Relaxed structures: Ag2CdSiS4

In Ag2CdSiS4, one Cd atom in 4 was replaced by V, W or Pt. All runs used one cell of 32 atoms, in which the atoms and the lattice relaxed.

V substituting for Cd in Ag2CdSiS4 (Pmn21), 1 in 4, spin-polarized, relaxed in HSE06:
32
Lattice="0 -6.9958 -6.5479 0 7.0116 -6.5643 7.7838 0.0079 -6.5561" pbc="T T T"
Ag 5.833 1.26 -16.328
S 5.655 -1.207 -15.582
Ag 1.857 -1.19 -13.148
Ag 5.945 -1.252 -13.045
Cd 3.881 2.529 -13.013
S 6.054 1.254 -12.38
S 6.037 -5.766 -12.301
S 1.747 1.237 -12.309
S 3.851 -2.225 -11.867
S 3.933 4.779 -11.875
Ag 5.855 1.161 -9.837
Ag 1.951 1.252 -9.772
Cd 0 -2.493 -9.689
Si 3.833 -2.3 -9.741
Si 3.951 4.704 -9.749
S 5.607 -1.293 -9.094
S 2.177 5.711 -9.103
S 3.834 -4.293 -9.005
S 2.129 -1.215 -9.025
S 3.95 2.711 -9.013
S 0 2.445 -8.617
S 0 -4.722 -8.513
Ag 5.927 -1.197 -6.592
Ag 1.839 -1.26 -6.489
Si 0 2.326 -6.485
Cd 3.903 2.521 -6.457
Si 0 -4.712 -6.381
S 1.73 1.246 -5.824
S 0 4.296 -5.689
S 0 -2.753 -5.525
Ag 1.929 1.153 -3.281
V 0 -2.35 -3.064

V substituting for Cd in Ag2CdSiS4 (Pmn21), 1 in 4, spin-polarized, relaxed in PBEsol:
32
Lattice="0 -6.7859 -6.427 0 6.8483 -6.4936 7.7047 0.0312 -6.4603" pbc="T T T"
Ag 5.801 1.325 -16.096
S 5.606 -1.052 -15.297
Ag 1.777 -1.162 -13.014
Ag 5.903 -1.236 -12.841
Cd 3.831 2.498 -12.848
S 5.973 1.222 -12.202
S 5.954 -5.622 -12.075
S 1.75 1.195 -12.108
S 3.919 4.751 -11.764
S 3.786 -2.066 -11.731
Ag 5.841 1.159 -9.722
Si 3.775 -2.197 -9.599
Ag 1.904 1.294 -9.636
Si 3.93 4.62 -9.633
Cd 0 -2.345 -9.476
S 5.587 -1.216 -8.969
S 2.117 5.601 -9.002
S 3.774 -4.208 -8.888
S 3.93 2.61 -8.921
S 2.099 -1.083 -8.837
S 0 2.468 -8.543
S 0 -4.582 -8.378
Ag 5.927 -1.194 -6.554
Ag 1.801 -1.267 -6.38
Si 0 2.281 -6.396
Cd 3.874 2.467 -6.388
Si 0 -4.58 -6.238
S 1.731 1.191 -5.742
S 0 4.243 -5.568
S 0 -2.616 -5.35
Ag 1.864 1.128 -3.262
V 0 -2.205 -2.974

V substituting for Cd in Ag2CdSiS4 (Pmn21), 1 in 4, spin-polarized, relaxed in r2SCAN:
32
Lattice="0 -6.9344 -6.5169 0 6.9768 -6.5618 7.752 0.0212 -6.5394" pbc="T T T"
Ag 5.812 1.305 -16.289
S 5.634 -1.133 -15.52
Ag 1.804 -1.183 -13.146
Ag 5.952 -1.252 -13.01
Cd 3.857 2.537 -12.991
S 6.022 1.249 -12.364
S 1.747 1.224 -12.27
S 6.005 -5.732 -12.248
S 3.929 4.796 -11.866
S 3.823 -2.16 -11.844
Ag 5.853 1.17 -9.839
Si 3.806 -2.254 -9.718
Ag 1.94 1.284 -9.75
Si 3.946 4.702 -9.74
Cd 0 -2.437 -9.621
S 5.59 -1.253 -9.074
S 2.162 5.702 -9.097
S 3.802 -4.251 -8.986
S 2.118 -1.154 -8.981
S 3.95 2.705 -9.009
S 0 2.476 -8.608
S 0 -4.677 -8.469
Ag 5.948 -1.204 -6.607
Ag 1.8 -1.274 -6.47
Si 0 2.317 -6.474
Cd 3.895 2.515 -6.452
Si 0 -4.686 -6.337
S 1.73 1.228 -5.824
S 0 4.275 -5.646
S 0 -2.731 -5.458
Ag 1.899 1.149 -3.3
V 0 -2.288 -3.027

W substituting for Cd in Ag2CdSiS4 (Pmn21), 1 in 4, spin-polarized, relaxed in HSE06:
32
Lattice="0 -7.1147 -6.5168 0 7.1706 -6.5705 7.5523 0.0279 -6.5436" pbc="T T T"
Ag 5.538 1.342 -16.398
S 5.406 -1.087 -15.527
Ag 1.717 -1.243 -13.193
Ag 5.906 -1.256 -13.001
Cd 3.766 2.664 -12.98
S 1.733 1.216 -12.358
S 5.819 -5.927 -12.332
S 5.827 1.261 -12.332
S 3.76 -2.209 -11.858
S 3.792 4.933 -11.885
Ag 2.015 1.314 -9.855
Ag 5.678 1.288 -9.787
Si 3.734 4.904 -9.757
Si 3.819 -2.238 -9.731
Cd 0 -2.4 -9.613
S 5.679 -1.216 -9.158
S 1.873 5.927 -9.184
S 3.749 -4.216 -8.96
S 2.146 -1.115 -8.983
S 3.803 2.927 -8.987
S 0 2.336 -8.6
S 0 -4.652 -8.461
Ag 5.836 -1.271 -6.65
Ag 1.647 -1.284 -6.458
Si 0 2.307 -6.424
Cd 3.786 2.636 -6.436
Si 0 -4.838 -6.342
S 1.725 1.233 -5.788
S 0 4.288 -5.641
S 0 -2.92 -5.333
Ag 1.874 1.26 -3.244
W 0 -2.687 -2.976

W substituting for Cd in Ag2CdSiS4 (Pmn21), 1 in 4, spin-polarized, relaxed in PBEsol:
32
Lattice="0 -6.8829 -6.3528 0 7.0378 -6.5151 7.4793 0.0775 -6.4339" pbc="T T T"
Ag 5.529 1.559 -16.184
S 5.32 -0.787 -15.228
Ag 5.966 -1.24 -12.829
Cd 3.708 2.658 -12.783
S 1.737 1.154 -12.177
S 5.742 -5.807 -12.095
S 5.741 1.234 -12.146
S 3.726 -1.993 -11.733
Ag 5.594 1.386 -9.685
Ag 1.95 1.482 -9.75
Si 3.716 4.907 -9.678
Si 3.764 -2.054 -9.597
Cd 0 -2.149 -9.118
S 1.841 5.937 -9.067
S 5.638 -1.024 -8.985
S 3.783 2.929 -8.884
S 3.696 -4.032 -8.803
S 2.16 -0.865 -8.794
S 0 2.399 -8.463
S 0 -4.514 -8.316
Ag 1.526 5.563 -6.682
Ag 5.953 -1.397 -6.601
Ag 1.513 -1.317 -6.395
Si 0 2.267 -6.267
Cd 3.771 2.58 -6.349
Si 0 -4.753 -6.195
S 1.738 1.157 -5.712
S 3.754 -2.071 -5.299
S 0 4.193 -5.342
S 0 -2.831 -5.128
Ag 1.886 1.309 -3.251
W 0 -2.504 -2.829

W substituting for Cd in Ag2CdSiS4 (Pmn21), 1 in 4, spin-polarized, relaxed in r2SCAN:
32
Lattice="0 -7.0316 -6.4744 0 7.1421 -6.5881 7.5155 0.0553 -6.5313" pbc="T T T"
Ag 5.5 1.495 -16.422
S 5.347 -0.915 -15.485
Ag 5.974 -1.242 -13.017
Cd 3.747 2.7 -12.967
S 1.735 1.205 -12.365
S 5.78 -5.882 -12.309
S 5.781 1.262 -12.306
S 3.755 -2.099 -11.85
Ag 2.016 1.44 -9.891
Ag 5.648 1.306 -9.779
Si 3.722 4.941 -9.779
Si 3.794 -2.146 -9.722
Cd 0 -2.254 -9.453
S 1.835 5.92 -9.192
S 5.681 -1.167 -9.135
S 2.168 -0.97 -8.954
S 3.819 2.97 -8.99
S 3.696 -4.117 -8.933
S 0 2.324 -8.555
S 0 -4.57 -8.428
Ag 5.89 -1.326 -6.658
Ag 1.625 5.761 -6.715
Ag 1.541 -1.297 -6.486
Si 0 2.29 -6.371
Cd 3.768 2.644 -6.436
Si 0 -4.818 -6.32
S 1.734 1.207 -5.775
S 0 4.249 -5.531
S 0 -2.907 -5.275
S 3.761 -2.154 -5.319
Ag 1.867 1.25 -3.248
W 0 -2.693 -2.937

Pt substituting for Cd in Ag2CdSiS4 (Pmn21), 1 in 4, relaxed in HSE06:
32
Lattice="0 -7.0027 -6.7427 0 6.8371 -6.5691 7.7371 -0.0828 -6.6559" pbc="T T T"
Ag 5.898 1.176 -16.597
S 5.587 -1.386 -15.926
Ag 5.969 -1.413 -13.405
Ag 1.894 -1.335 -13.233
Cd 3.823 2.322 -13.222
S 6.011 -5.87 -12.561
S 6.019 1.069 -12.612
S 1.726 1.05 -12.474
S 3.918 -2.388 -12.071
S 3.819 4.532 -11.984
Si 3.798 -2.489 -9.962
Ag 5.898 0.808 -10.05
Ag 1.839 1.259 -9.941
Si 3.939 4.43 -9.875
Cd 0 -2.622 -9.787
S 2.15 -1.303 -9.27
S 3.746 -4.477 -9.228
S 5.531 -1.517 -9.096
S 3.991 2.443 -9.141
S 2.206 5.402 -9.009
S 0 2.626 -8.673
Ag 1.768 -1.33 -6.749
Si 0 -4.731 -6.637
Ag 5.843 -1.252 -6.577
Cd 3.914 2.405 -6.566
Si 0 2.308 -6.499
S 1.718 1.152 -5.956
S 0 -2.826 -5.811
S 0 4.206 -5.599
Ag 1.839 0.891 -3.394
Pt 0 -2.009 -2.664
S 0 2.099 -2.036

Pt substituting for Cd in Ag2CdSiS4 (Pmn21), 1 in 4, relaxed in PBEsol:
32
Lattice="0 -6.7897 -6.5894 0 6.7063 -6.5 7.6544 -0.0417 -6.5447" pbc="T T T"
Ag 5.852 1.237 -16.286
S 5.542 -1.197 -15.599
Ag 5.938 -1.354 -13.167
Cd 3.784 2.329 -13.057
Ag 1.837 -1.238 -13.047
S 5.934 1.072 -12.391
S 5.924 -5.67 -12.27
S 1.731 1.078 -12.226
S 3.862 -2.206 -11.915
Ag 5.957 0.808 -9.894
Si 3.737 -2.366 -9.804
Si 3.918 4.382 -9.759
Ag 1.802 1.279 -9.741
Cd 0 -2.439 -9.6
S 3.664 -4.379 -9.105
S 2.113 -1.155 -9.055
S 3.99 2.369 -9.06
S 5.463 -1.393 -8.927
S 2.191 5.355 -8.882
S 0 -4.69 -8.585
S 0 2.591 -8.603
Ag 1.716 -1.312 -6.623
Ag 5.817 -1.197 -6.502
Cd 3.87 2.371 -6.512
Si 0 -4.56 -6.43
Si 0 2.263 -6.426
S 1.721 1.114 -5.846
S 0 -2.662 -5.539
S 0 4.174 -5.529
S 3.792 -2.164 -5.37
Ag 1.697 0.849 -3.349
Pt 0 -1.892 -2.68

Pt substituting for Cd in Ag2CdSiS4 (Pmn21), 1 in 4, relaxed in r2SCAN:
32
Lattice="0 -6.9459 -6.7029 0 6.8082 -6.558 7.6974 -0.0688 -6.6304" pbc="T T T"
Ag 5.912 1.211 -16.512
S 5.56 -1.311 -15.851
Ag 5.985 -1.407 -13.364
Ag 1.838 -1.316 -13.199
Cd 3.797 2.341 -13.202
S 5.977 1.065 -12.578
S 5.968 -5.829 -12.48
S 1.729 1.048 -12.408
S 3.897 -2.322 -12.042
S 3.801 4.555 -11.97
Ag 5.93 0.796 -10.036
Si 3.77 -2.449 -9.936
Ag 1.785 1.28 -9.882
Si 3.927 4.428 -9.864
Cd 0 -2.56 -9.703
S 3.707 -4.446 -9.219
S 2.137 -1.242 -9.221
S 5.485 -1.463 -9.05
S 3.99 2.431 -9.146
S 2.213 5.414 -8.978
S 0 -4.846 -8.713
S 0 2.648 -8.653
Ag 1.712 -1.338 -6.733
Si 0 -4.704 -6.568
Ag 5.859 -1.247 -6.569
Cd 3.901 2.41 -6.572
Si 0 2.293 -6.48
S 1.72 1.133 -5.948
S 0 -2.807 -5.708
S 0 4.176 -5.55
Ag 1.767 0.865 -3.406
Pt 0 -1.94 -2.646
